Relaxed structures: Fm-3m LaBi(100) on Fm-3m YSe(100)

4 cells of LaBi(100) on 5 of YSe(100), with [01-1] along [01-3]; the film is strained by −3.2% and −3.2% in the plane and +0.4% along its normal. The learned potential PET-MAD placed the film on the substrate, for up to three pairs of terminations. DFT then relaxed up to 6 Å on each side of the interface, with the rest of the substrate held and the rest of the film rigid, and the same atoms of each slab alone.

The interface (16 Bi, 16 La, 25 Se and 25 Y atoms), relaxed in r2SCAN+rVV10:
82
Lattice="4.0599 8.1197 0 -8.1197 4.0599 0 0 0 38.4" pbc="T T F"
Se -2.03 2.028 6.731
Se -6.09 6.087 6.731
Se -2.03 6.088 6.731
Se 2.03 6.088 6.731
Se -2.03 10.147 6.731
Y -4.06 4.057 7.129
Y 0 4.057 7.129
Y -4.06 8.117 7.129
Y 0 8.117 7.129
Y -4.06 12.176 7.129
Y -2.03 2.024 9.706
Y -6.09 6.083 9.706
Y -2.03 6.083 9.706
Y 2.03 6.083 9.706
Y -2.03 10.143 9.706
Se -4.061 4.055 9.851
Se -0.001 4.055 9.851
Se -4.061 8.115 9.851
Se -0.001 8.115 9.851
Se -4.061 12.175 9.851
Y 0 0 12.643
Se -2.03 2.03 12.643
Y -4.06 4.06 12.643
Y 0 4.06 12.643
Se -6.09 6.09 12.643
Se -2.03 6.09 12.643
Se 2.03 6.09 12.643
Y -4.06 8.12 12.643
Y 0 8.12 12.643
Se -2.03 10.15 12.643
Se -4.06 4.071 15.514
Se -4.063 8.107 15.515
Se 0.011 8.116 15.514
Se 4.046 8.12 15.516
Y -2.029 10.148 15.497
Y -2.053 2.048 15.592
Se -0.002 4.059 15.56
Y -6.109 6.068 15.594
Y -2.015 6.11 15.595
Y 2.049 6.071 15.595
Se -2.029 10.146 18.268
Y -4.122 4.191 18.372
Y -4.009 7.984 18.374
Y 3.929 8.058 18.377
Y 0.133 8.172 18.374
Se -2.083 2.162 18.481
Y -0.005 4.06 18.513
Se -6.229 6.039 18.484
Se 2.079 5.953 18.489
Se -1.9 6.14 18.487
Bi -4.083 6.101 21.471
Bi 2.003 8.133 21.472
Bi -0.026 4.071 21.725
La -1.085 7.1 21.849
La -5.119 9.192 21.845
Bi -2.058 10.165 21.756
La -3.054 3.013 21.859
La -7.085 5.105 21.855
Bi -3.071 3.061 25.084
La -0.026 4.071 25.077
Bi -7.137 5.086 25.083
La -4.086 6.102 25.053
Bi -1.037 7.115 25.08
La 2.003 8.13 25.053
Bi -5.102 9.14 25.079
La -2.057 10.16 25.11
La -3.071 3.054 28.418
Bi -0.028 4.07 28.384
La -7.131 5.084 28.418
Bi -4.088 6.1 28.384
La -1.041 7.114 28.418
Bi 2.002 8.13 28.384
La -5.101 9.144 28.418
Bi -2.058 10.16 28.384
La -0.026 4.076 31.607
La -4.086 6.106 31.607
La 2.004 8.135 31.607
La -2.056 10.165 31.607
Bi -3.072 3.06 31.742
Bi -7.132 5.09 31.742
Bi -1.042 7.12 31.742
Bi -5.102 9.15 31.742

The strained slab of Fm-3m LaBi(100) alone (16 Bi and 16 La atoms), relaxed in r2SCAN+rVV10:
32
Lattice="4.0599 8.1197 0 -8.1197 4.0599 0 0 0 23.04" pbc="T T F"
Bi -0.03 4.065 6.449
Bi -4.09 6.095 6.449
Bi 2 8.125 6.449
Bi -2.06 10.155 6.449
La -3.075 3.05 6.617
La -7.135 5.08 6.617
La -1.045 7.11 6.617
La -5.105 9.14 6.617
La -0.031 4.063 9.842
La -4.091 6.093 9.842
La 1.999 8.123 9.842
La -2.061 10.153 9.841
Bi -3.075 3.047 9.883
Bi -7.135 5.077 9.883
Bi -1.045 7.107 9.883
Bi -5.105 9.137 9.883
La -3.074 3.043 13.209
Bi -0.031 4.06 13.175
La -7.133 5.073 13.209
Bi -4.091 6.089 13.175
La -1.044 7.103 13.209
Bi 1.999 8.119 13.175
La -5.104 9.133 13.209
Bi -2.061 10.149 13.175
La -0.029 4.065 16.398
La -4.089 6.095 16.398
La 2.001 8.125 16.398
La -2.059 10.155 16.398
Bi -3.075 3.05 16.533
Bi -7.135 5.079 16.533
Bi -1.045 7.109 16.533
Bi -5.105 9.139 16.533
